Relaxed point defects in Y2Zr2O7 (Fd-3m)

Each is one defect in a periodic cell, named by the atoms that it adds and removes. Nearby atoms may have rearranged, and its site needn't be the most stable one. Unless it was free, the lattice is the bulk crystal's, which may come from another functional.

One interstitial O atom (O57Y16Zr16), loosely relaxed in r2SCAN:
89
Lattice="0 10.4929 0 -10.4929 0 0 0 0 10.4929" pbc="T T T"
Zr -10.487 5.021 0.087
Y -2.718 8.051 0.1
Zr -5.153 0.229 0.16
O -10.271 1.72 0.799
O -6.646 9.25 0.857
O -9.342 8.505 1.041
O -1.007 6.561 1.109
O -1.403 3.751 1.241
O -4.263 3.892 1.205
O -9.041 1.034 1.283
O -3.548 1.406 1.347
O -6.319 1.567 1.341
O -6.865 6.391 1.274
O -3.936 6.646 1.262
O -9.028 4.254 1.395
O -4.052 9.388 1.394
O -1.337 9.392 1.596
Zr -0.096 7.931 2.548
Y -2.595 5.292 2.571
Y -5.239 7.847 2.63
Zr -5.011 2.541 2.698
Zr -2.785 10.491 2.671
Y -7.688 0.146 2.775
Y -10.39 2.801 2.802
Zr -7.828 5.344 2.817
O -6.445 3.974 3.547
O -9.165 6.704 3.459
O -1.24 1.035 3.673
O -9.503 9.322 3.712
O -3.911 1.265 3.883
O -3.919 3.89 3.874
O -1.366 6.927 3.875
O -6.525 9.229 3.92
O -6.434 1.512 4.014
O -1.247 4.006 3.979
O -3.95 6.511 3.985
O -3.61 9.142 3.971
O -8.984 4.12 4.066
O -6.607 6.477 4.204
O -9.082 1.464 4.289
Zr -5.132 5.126 5.01
Y -8.031 8.021 5.037
Zr -0.009 0.129 5.117
Zr -7.695 2.848 5.137
Y -2.58 2.606 5.254
Zr -2.758 7.721 5.308
Y -5.173 10.479 5.322
Y -0.024 5.21 5.356
O -1.142 9.035 5.733
O -6.603 4.263 6.31
O -3.969 4.024 6.441
O -9.133 9.65 6.386
O -4.289 6.538 6.496
O -9.071 6.625 6.51
O -3.965 1.342 6.611
O -0.972 1.279 6.565
O -6.944 1.459 6.582
O -9.219 3.556 6.625
O -3.711 9.075 6.639
O -1.385 3.936 6.703
O -1.539 6.597 6.741
O -6.457 9.069 6.888
Y -10.447 8.092 7.504
Zr -2.818 5.189 7.676
Zr -7.799 0.008 7.775
Y -5.331 2.678 7.829
Zr -4.963 7.957 7.879
Y -2.724 0.179 8.001
Zr -0.212 2.754 7.98
Y -8.057 5.114 7.977
O -9.277 1.201 8.674
O -6.479 6.901 8.944
O -3.936 4.043 9.05
O -3.607 6.681 9.019
O -8.744 9.059 9
O -1.285 9.086 9.032
O -6.631 0.838 9.244
O -9.413 3.793 9.237
O -1.425 4.397 9.198
O -1.472 1.642 9.296
O -6.664 3.902 9.296
O -4.261 9.305 9.259
O -4.083 1.479 9.355
O -9.27 6.394 9.588
Y -7.994 2.422 10.264
Y -5.185 5.43 10.323
Y -10.343 10.211 10.269
Zr -2.819 2.909 10.364
Zr -7.833 7.799 10.398

One interstitial O atom (O57Y16Zr16, charge +2), loosely relaxed in r2SCAN:
89
Lattice="0 10.4929 0 -10.4929 0 0 0 0 10.4929" pbc="T T T"
Zr -5.316 0.086 0.04
Y -7.823 2.637 0.016
Zr -10.407 5.116 0.019
Y -2.788 8.061 0.113
O -6.682 9.194 0.886
O -4.058 3.598 1.097
O -1.05 6.461 1.145
O -9.296 8.792 1.146
O -9.312 1.3 1.253
O -2.247 1.422 1.302
O -1.472 3.645 1.26
O -7.026 6.571 1.303
O -6.598 3.981 1.438
O -9.246 4.296 1.428
O -4.007 6.619 1.398
O -4.061 9.611 1.399
O -6.311 1.298 1.51
O -1.462 9.19 1.704
O -1.918 2.558 2.158
Zr -5.194 2.779 2.54
Zr -0.023 7.833 2.541
Y -5.447 7.954 2.477
Y -8.069 10.326 2.483
Y -10.215 2.711 2.842
Zr -7.727 5.174 2.75
Y -2.609 5.39 2.79
Zr -2.756 10.369 2.809
O -9.061 6.673 3.432
O -4.233 1.214 3.619
O -9.772 9.329 3.714
O -3.987 3.938 3.796
O -1.346 0.958 3.917
O -1.207 4.033 3.942
O -6.406 6.344 3.883
O -6.622 9.303 3.915
O -6.509 3.606 3.953
O -1.266 6.958 3.962
O -3.611 9.043 4.04
O -8.978 4.094 4.075
O -8.939 1.364 4.247
O -3.74 6.353 4.678
Zr -5.284 5.049 5.149
Zr -10.421 0.082 5.206
Y -2.575 2.652 5.172
Y -10.487 5.292 5.288
Y -7.654 7.802 5.297
Zr -7.865 2.836 5.352
Zr -2.554 7.802 5.39
Y -5.125 10.326 5.373
O -1.201 9.229 6.152
O -6.833 1.277 6.317
O -9.055 9.546 6.39
O -3.862 1.274 6.544
O -6.564 3.976 6.484
O -3.926 4.142 6.465
O -6.04 6.532 6.497
O -9.065 6.594 6.537
O -0.861 1.35 6.58
O -9.187 3.625 6.64
O -1.314 3.925 6.677
O -3.806 8.834 6.698
O -1.516 6.608 6.821
O -6.46 9.146 6.95
Zr -2.674 5.089 7.74
Y -10.34 8.046 7.682
Zr -7.818 0.043 7.752
Y -2.478 0.05 7.785
Y -5.307 2.592 7.821
Y -7.836 5.194 7.912
Zr -5.161 7.786 7.905
Zr -0.103 2.772 7.984
O -9.262 1.25 8.609
O -3.65 6.612 8.82
O -3.928 3.962 9
O -8.743 9.165 9.046
O -6.581 6.833 9.147
O -1.305 9.084 9.149
O -6.617 0.989 9.176
O -1.323 1.564 9.244
O -6.576 3.893 9.198
O -9.307 3.86 9.267
O -1.388 4.31 9.253
O -4.523 9.096 9.365
O -3.965 1.301 9.483
O -9.431 6.562 9.517
Zr -2.766 2.81 10.148
Y -10.37 10.452 10.265
Zr -7.911 7.815 10.423
Y -5.322 5.222 10.49

One interstitial O atom (O57Y16Zr16, charge +1, atomic moments summing to 0.9 μB), loosely relaxed in r2SCAN:
89
Lattice="0 10.4929 0 -10.4929 0 0 0 0 10.4929" pbc="T T T"
Y -7.684 2.762 0.071
Y -2.776 8.063 0.116
O -6.748 9.305 0.831
O -9.228 1.337 1.136
O -1.162 3.782 1.055
O -0.976 6.534 1.058
O -9.354 8.789 1.143
O -2.311 1.242 1.188
O -3.811 3.678 1.208
O -9.042 4.364 1.337
O -6.144 1.447 1.431
O -3.982 6.619 1.414
O -7.062 6.667 1.354
O -4.165 9.52 1.352
O -6.417 4.124 1.457
O -1.561 9.14 1.834
O -1.752 1.626 2.368
Y -2.469 5.164 2.454
Zr -0.087 7.836 2.537
Y -5.483 7.985 2.457
Y -8.176 10.321 2.477
Y -10.215 2.861 2.593
Zr -5.125 2.903 2.575
Zr -7.666 5.229 2.762
Zr -2.918 10.282 2.829
O -9.09 6.682 3.465
O -4.265 1.306 3.671
O -9.803 9.307 3.739
O -4.018 4.285 3.828
O -1.248 3.825 3.853
O -6.301 6.365 3.927
O -1.462 6.839 3.938
O -6.704 9.344 3.861
O -6.515 3.597 3.971
O -8.982 4.122 3.987
O -3.809 8.809 3.987
O -9.123 1.398 4.197
O -1.753 0.271 4.395
Y -2.61 2.537 5.221
Y -0.047 5.281 5.234
Zr -10.458 0.048 5.287
Zr -7.938 2.823 5.283
Zr -5.344 5.061 5.334
Y -7.756 7.821 5.254
Y -5.18 10.339 5.367
Zr -2.496 7.881 5.49
O -6.906 1.241 6.199
O -3.88 6.466 6.152
O -1.171 9.154 6.374
O -9.047 9.467 6.375
O -0.904 1.441 6.509
O -6.62 3.92 6.492
O -4.007 3.926 6.465
O -9.131 6.572 6.473
O -3.934 1.241 6.623
O -9.236 3.7 6.56
O -1.404 3.964 6.552
O -6.368 6.485 6.584
O -3.788 9.01 6.651
O -1.386 6.602 6.829
O -6.42 9.117 6.893
Zr -2.757 5.173 7.574
Zr -7.781 0.03 7.688
Zr -5.058 7.712 7.727
Y -10.315 7.983 7.744
Y -2.643 0.014 7.946
Y -5.258 2.617 7.876
Zr -0.127 2.834 7.875
Y -7.863 5.251 7.887
O -9.308 1.215 8.316
O -3.637 6.628 8.916
O -3.839 4.012 9.023
O -1.312 4.395 9.046
O -8.703 9.212 9.04
O -6.614 1.034 9.119
O -1.263 1.619 9.227
O -9.27 3.782 9.238
O -6.518 4.007 9.203
O -6.445 6.966 9.192
O -1.272 9.109 9.236
O -4.383 9.22 9.199
O -9.321 6.555 9.434
O -3.917 1.407 9.582
Y -10.272 0.039 10.106
Zr -2.564 2.945 10.179
Zr -10.397 5.063 10.447
Y -5.195 5.342 10.418
Zr -7.897 7.839 10.397
Zr -5.297 0.113 10.474

One interstitial O atom (O57Y16Zr16, charge +2), loosely relaxed in HSE06:
89
Lattice="0 10.4929 0 -10.4929 0 0 0 0 10.4929" pbc="T T T"
Zr -5.322 0.084 0.032
Y -7.815 2.631 0.018
Zr -10.405 5.116 0.025
Y -5.323 5.206 0.003
Y -2.8 8.082 0.118
O -6.691 9.19 0.868
O -4.07 3.587 1.088
O -9.292 8.787 1.142
O -9.294 1.29 1.244
O -1.025 6.452 1.162
O -2.242 1.445 1.328
O -1.482 3.604 1.27
O -7.039 6.572 1.3
O -6.601 3.985 1.442
O -9.25 4.309 1.444
O -4.011 6.637 1.396
O -4.077 9.606 1.396
O -6.29 1.304 1.493
O -1.485 9.177 1.727
O -1.906 2.554 2.153
Zr -5.201 2.784 2.537
Zr -0.026 7.839 2.544
Y -5.474 7.949 2.458
Y -8.085 10.314 2.468
Y -10.209 2.727 2.844
Zr -7.734 5.183 2.752
Y -2.609 5.413 2.82
Zr -2.781 10.375 2.81
O -9.061 6.678 3.42
O -4.252 1.214 3.602
O -9.771 9.337 3.703
O -3.995 3.949 3.791
O -1.377 0.929 3.942
O -6.408 6.335 3.877
O -6.622 9.294 3.901
O -6.51 3.616 3.956
O -1.204 4.043 3.962
O -1.266 6.964 3.97
O -8.977 4.1 4.084
O -3.594 9.059 4.062
O -8.969 1.393 4.253
O -3.741 6.359 4.673
Zr -5.277 5.054 5.143
Zr -10.434 0.086 5.193
Y -2.577 2.669 5.177
Y -10.484 5.285 5.305
Y -7.627 7.8 5.289
Zr -7.865 2.84 5.352
Zr -2.553 7.799 5.397
Y -5.115 10.308 5.381
O -1.195 9.227 6.143
O -6.844 1.286 6.322
O -9.064 9.559 6.393
O -3.852 1.264 6.537
O -6.562 3.985 6.481
O -3.915 4.15 6.458
O -6.027 6.541 6.484
O -9.05 6.606 6.533
O -0.846 1.346 6.587
O -9.177 3.621 6.65
O -1.31 3.917 6.696
O -3.806 8.83 6.697
O -1.524 6.603 6.817
O -6.453 9.147 6.959
Zr -7.819 0.043 7.742
Zr -2.667 5.087 7.749
Y -10.333 8.057 7.661
Y -2.461 0.052 7.775
Y -5.302 2.594 7.818
Y -7.831 5.187 7.913
Zr -5.157 7.783 7.907
Zr -0.099 2.764 7.99
O -9.268 1.239 8.599
O -3.651 6.612 8.793
O -3.923 3.951 8.991
O -8.741 9.162 9.036
O -6.578 6.831 9.143
O -1.286 9.096 9.136
O -6.627 0.977 9.173
O -1.327 1.566 9.23
O -6.574 3.887 9.198
O -9.312 3.846 9.282
O -1.396 4.306 9.27
O -4.519 9.094 9.368
O -3.976 1.308 9.496
O -9.417 6.549 9.542
Zr -2.769 2.8 10.147
Y -10.347 10.448 10.242
Zr -7.915 7.805 10.415

One interstitial O atom (O57Y16Zr16, charge -1, atomic moments summing to 0.9 μB), relaxed in HSE06:
89
Lattice="0 10.4929 0 -10.4929 0 0 0 0 10.4929" pbc="T T T"
Y -10.488 0.026 0.002
Zr -2.652 2.631 0.02
Zr -10.471 5.243 0.008
Y -5.268 5.221 0.004
Zr -7.867 7.853 0.013
O -1.326 3.955 0.939
O -6.55 9.179 0.953
O -9.179 1.322 1.304
O -6.19 1.344 1.315
O -1.697 1.305 1.298
O -3.984 3.561 1.328
O -9.175 4.345 1.345
O -6.94 6.549 1.346
O -3.929 6.572 1.306
O -0.932 6.588 1.276
O -9.205 8.8 1.283
O -3.921 9.606 1.291
O -6.594 3.944 1.413
O -1.318 9.201 1.755
Zr -2.634 0.03 2.629
Y -10.46 2.656 2.649
Zr -5.409 2.695 2.634
Y -2.541 5.247 2.575
Zr -10.468 7.858 2.622
Y -5.322 7.873 2.597
Y -7.871 0.007 2.657
Zr -7.77 5.165 2.719
O -3.908 1.5 3.519
O -9.163 6.534 3.548
O -6.553 1.425 3.914
O -9.02 3.935 3.931
O -6.504 3.939 3.929
O -3.934 3.91 3.929
O -1.268 3.937 3.931
O -6.559 6.45 3.948
O -1.32 6.93 3.903
O -9.533 9.182 3.928
O -6.579 9.183 3.931
O -3.616 9.189 3.932
O -1.317 0.944 3.954
O -9.158 1.335 4.314
O -3.913 6.377 4.33
Zr -7.766 2.708 5.142
Zr -10.468 0.01 5.236
Y -10.459 5.216 5.211
Zr -5.403 5.179 5.222
Zr -2.641 7.839 5.226
Y -7.872 7.865 5.204
Y -2.532 2.622 5.291
Y -5.324 10.487 5.269
O -1.32 9.165 6.103
O -6.586 3.925 6.446
O -6.941 1.318 6.513
O -9.17 3.529 6.518
O -3.975 4.319 6.522
O -6.187 6.524 6.543
O -3.927 1.299 6.554
O -0.926 1.282 6.583
O -9.179 6.549 6.557
O -1.699 6.567 6.557
O -3.924 8.757 6.567
O -9.204 9.561 6.574
O -1.321 3.917 6.919
O -6.55 9.183 6.906
Zr -7.868 0.015 7.847
Zr -2.65 5.24 7.838
Y -2.631 0.009 7.867
Zr -10.468 2.627 7.853
Y -5.267 2.647 7.857
Y -7.865 5.212 7.874
Y 0 7.841 7.857
Zr -5.253 7.852 7.862
O -9.201 1.29 8.794
O -3.917 6.576 8.795
O -6.556 0.955 9.166
O -1.312 1.737 9.185
O -9.526 3.934 9.177
O -6.553 3.935 9.176
O -3.576 3.933 9.172
O -1.309 6.135 9.162
O -6.557 6.915 9.184
O -8.745 9.181 9.175
O -4.359 9.181 9.177
O -1.308 9.182 9.176
O -3.918 1.293 9.56
O -9.2 6.577 9.561
Zr -5.254 0.016 10.491
Y -7.868 2.658 10.477
Y -2.637 7.863 10.484

One interstitial O atom (O57Y16Zr16, charge -2), loosely relaxed in HSE06:
89
Lattice="0 10.4929 0 -10.4929 0 0 0 0 10.4929" pbc="T T T"
Y -10.483 0.003 0.006
Zr -5.254 0.021 0.017
Zr -2.644 2.628 0.017
Y -7.843 2.655 0.012
Zr -10.473 5.24 0.017
Y -5.271 5.213 0.013
Zr -7.865 7.848 0.016
Y -2.633 7.863 0.009
O -1.311 3.933 0.945
O -6.556 9.178 0.946
O -9.182 1.316 1.308
O -6.165 1.336 1.332
O -1.702 1.292 1.289
O -3.959 3.553 1.332
O -9.157 4.321 1.332
O -6.948 6.531 1.329
O -3.939 6.557 1.31
O -0.925 6.576 1.288
O -9.201 8.796 1.287
O -3.916 9.564 1.287
O -6.559 3.933 1.428
O -1.312 9.181 1.722
Y -7.85 0.017 2.649
Zr -2.644 0.019 2.625
Y -10.478 2.655 2.648
Y -2.641 5.217 2.646
Zr -10.472 7.848 2.625
Y -5.277 7.856 2.646
Zr -5.341 2.719 2.715
Zr -7.773 5.152 2.715
O -3.962 1.333 3.541
O -9.156 6.535 3.54
O -1.313 0.947 3.931
O -6.56 1.432 3.93
O -9.062 3.936 3.931
O -6.557 3.936 3.932
O -4.053 3.932 3.933
O -1.312 3.936 3.932
O -6.555 6.44 3.929
O -1.31 6.923 3.932
O -9.543 9.186 3.926
O -6.56 9.186 3.931
O -3.575 9.177 3.927
O -9.157 1.338 4.32
O -3.955 6.528 4.321
Zr -7.775 2.721 5.148
Zr -5.341 5.152 5.147
Zr -10.474 0.02 5.235
Y -5.273 0.018 5.213
Y -2.638 2.651 5.215
Y -10.476 5.218 5.215
Zr -2.644 7.848 5.236
Y -7.834 7.851 5.216
O -1.311 9.181 6.136
O -6.558 3.935 6.436
O -6.947 1.336 6.527
O -9.158 3.548 6.529
O -3.96 4.322 6.529
O -6.169 6.535 6.527
O -3.935 1.313 6.552
O -0.923 1.292 6.573
O -9.18 6.557 6.552
O -1.7 6.575 6.572
O -3.916 8.794 6.571
O -9.197 9.565 6.568
O -1.312 3.935 6.914
O -6.557 9.182 6.915
Zr -7.864 0.02 7.845
Zr -10.473 2.629 7.846
Y -5.272 2.65 7.85
Y -7.841 5.219 7.849
Zr -2.644 5.24 7.846
Zr -5.251 7.85 7.845
Y -2.634 0.005 7.858
Y -10.486 7.862 7.857
O -9.199 1.294 8.79
O -3.918 6.574 8.791
O -6.558 0.947 9.175
O -1.312 1.733 9.177
O -9.54 3.935 9.176
O -6.558 3.934 9.176
O -3.575 3.935 9.178
O -1.311 6.135 9.176
O -6.561 6.922 9.174
O -8.765 9.181 9.175
O -4.351 9.181 9.176
O -1.313 9.18 9.178
O -3.917 1.292 9.566
O -9.202 6.577 9.566

One interstitial O atom (O57Y16Zr16), loosely relaxed in HSE06:
89
Lattice="0 10.4929 0 -10.4929 0 0 0 0 10.4929" pbc="T T T"
Zr -10.491 5.017 0.083
Y -2.727 8.05 0.103
Zr -5.156 0.223 0.153
O -10.242 1.699 0.82
O -6.647 9.243 0.844
O -9.338 8.499 1.044
O -0.998 6.555 1.115
O -1.41 3.754 1.233
O -4.273 3.886 1.198
O -9.027 1.035 1.274
O -3.534 1.413 1.346
O -6.304 1.556 1.344
O -6.878 6.384 1.272
O -3.939 6.65 1.261
O -9.038 4.263 1.401
O -4.057 9.397 1.399
O -1.343 9.382 1.602
Zr -0.093 7.924 2.546
Y -2.596 5.294 2.573
Y -5.234 7.849 2.632
Zr -2.788 0.001 2.668
Zr -5.013 2.544 2.699
Y -7.682 0.148 2.779
Y -10.396 2.808 2.807
Zr -7.831 5.34 2.818
O -6.443 3.977 3.534
O -9.165 6.703 3.455
O -1.241 1.027 3.678
O -9.512 9.317 3.718
O -3.917 1.262 3.874
O -3.925 3.889 3.871
O -1.367 6.944 3.875
O -6.522 9.231 3.919
O -6.438 1.518 4.019
O -1.246 4.011 3.981
O -3.947 6.508 3.99
O -3.594 9.142 3.974
O -8.981 4.116 4.071
O -6.608 6.472 4.198
O -9.083 1.464 4.296
Zr -5.129 5.13 5.009
Y -8.027 8.021 5.031
Zr -0.01 0.122 5.117
Zr -7.701 2.842 5.141
Y -2.584 2.615 5.255
Zr -2.755 7.729 5.308
Y -5.174 10.486 5.32
Y -0.028 5.205 5.357
O -1.145 9.04 5.749
O -6.607 4.261 6.294
O -3.967 4.036 6.437
O -9.132 9.649 6.389
O -4.301 6.542 6.495
O -9.071 6.63 6.506
O -3.965 1.346 6.608
O -0.958 1.28 6.562
O -6.955 1.461 6.589
O -9.222 3.551 6.63
O -3.714 9.072 6.643
O -1.388 3.931 6.71
O -1.544 6.595 6.733
O -6.455 9.071 6.902
Y -10.446 8.092 7.504
Zr -2.814 5.188 7.677
Zr -7.801 0.008 7.778
Y -5.323 2.679 7.825
Zr -4.96 7.959 7.88
Y -2.726 0.187 7.996
Zr -0.208 2.749 7.973
Y -8.067 5.104 7.974
O -9.278 1.194 8.673
O -3.933 4.043 9.046
O -3.601 6.686 9.01
O -6.47 6.908 8.954
O -8.736 9.057 9.005
O -1.277 9.096 9.037
O -6.636 0.833 9.248
O -9.419 3.784 9.241
O -1.427 4.411 9.198
O -1.481 1.664 9.284
O -6.669 3.902 9.288
O -4.263 9.307 9.263
O -4.088 1.477 9.358
O -9.272 6.388 9.587
Y -7.989 2.417 10.254
Y -5.18 5.432 10.321
Y -10.329 10.206 10.268
Zr -2.825 2.908 10.363
Zr -7.832 7.798 10.4

One interstitial O atom (O57Y16Zr16, charge +1, atomic moments summing to 0.9 μB), loosely relaxed in HSE06:
89
Lattice="0 10.4929 0 -10.4929 0 0 0 0 10.4929" pbc="T T T"
Y -7.661 2.785 0.126
Y -2.82 8.095 0.125
O -6.735 9.297 0.852
O -1.165 3.685 1.08
O -0.92 6.424 1.13
O -9.124 1.315 1.157
O -3.818 3.717 1.213
O -9.385 8.762 1.166
O -1.304 0.799 1.342
O -2.495 1.366 1.268
O -6.076 1.496 1.417
O -9.052 4.301 1.381
O -7.118 6.692 1.404
O -4.01 6.666 1.406
O -4.124 9.636 1.39
O -6.412 4.15 1.486
O -1.722 8.846 2.014
Y -5.509 8.017 2.446
Y -2.456 5.148 2.459
Y -8.204 10.263 2.495
Zr -5.104 2.925 2.601
Zr -0.09 7.767 2.569
Y -10.284 2.754 2.663
Zr -7.686 5.213 2.788
Zr -2.825 10.309 2.868
O -9.1 6.64 3.542
O -4.217 1.342 3.7
O -9.874 9.312 3.723
O -1.247 3.869 3.839
O -4.036 4.329 3.83
O -6.313 6.368 3.949
O -6.695 9.316 3.88
O -1.462 0.882 3.967
O -6.519 3.612 3.988
O -9.003 4.058 3.987
O -1.462 6.786 4.012
O -3.72 8.948 4.077
O -9.036 1.363 4.224
Zr -10.473 0.11 5.223
Y -2.586 2.586 5.212
Y -0.026 5.272 5.226
Zr -7.93 2.826 5.3
Zr -5.356 5.068 5.348
Y -7.739 7.806 5.293
Y -5.162 10.347 5.394
Zr -2.519 7.828 5.514
O -6.883 1.26 6.231
O -3.91 6.453 6.193
O -1.216 9.216 6.179
O -9.069 9.51 6.357
O -0.953 1.435 6.498
O -6.633 3.937 6.502
O -4.016 3.937 6.481
O -9.148 6.594 6.507
O -3.925 1.244 6.613
O -9.243 3.696 6.565
O -1.401 4.002 6.568
O -6.381 6.49 6.615
O -3.791 8.992 6.71
O -1.422 6.659 6.895
O -6.423 9.125 6.909
Zr -2.777 5.181 7.602
Zr -7.786 0.033 7.675
Y -10.332 8.036 7.71
Zr -5.071 7.717 7.765
Y -5.276 2.624 7.878
Zr -0.147 2.836 7.867
Y -7.882 5.249 7.909
Y -2.669 0.047 7.965
O -9.342 1.202 8.262
O -3.655 6.638 8.935
O -3.86 4.038 9.028
O -8.701 9.21 9.032
O -6.648 1.025 9.134
O -1.331 4.374 9.071
O -1.297 1.644 9.214
O -6.528 4.017 9.216
O -6.462 6.971 9.228
O -1.263 9.16 9.222
O -9.286 3.744 9.251
O -4.393 9.214 9.256
O -3.954 1.429 9.535
O -9.331 6.525 9.474
Y -10.233 0.116 10.058
Zr -2.594 2.959 10.172
Y -5.202 5.344 10.427
Zr -7.935 7.832 10.414
Zr -5.311 0.137 10.486
Zr -10.39 4.995 10.487
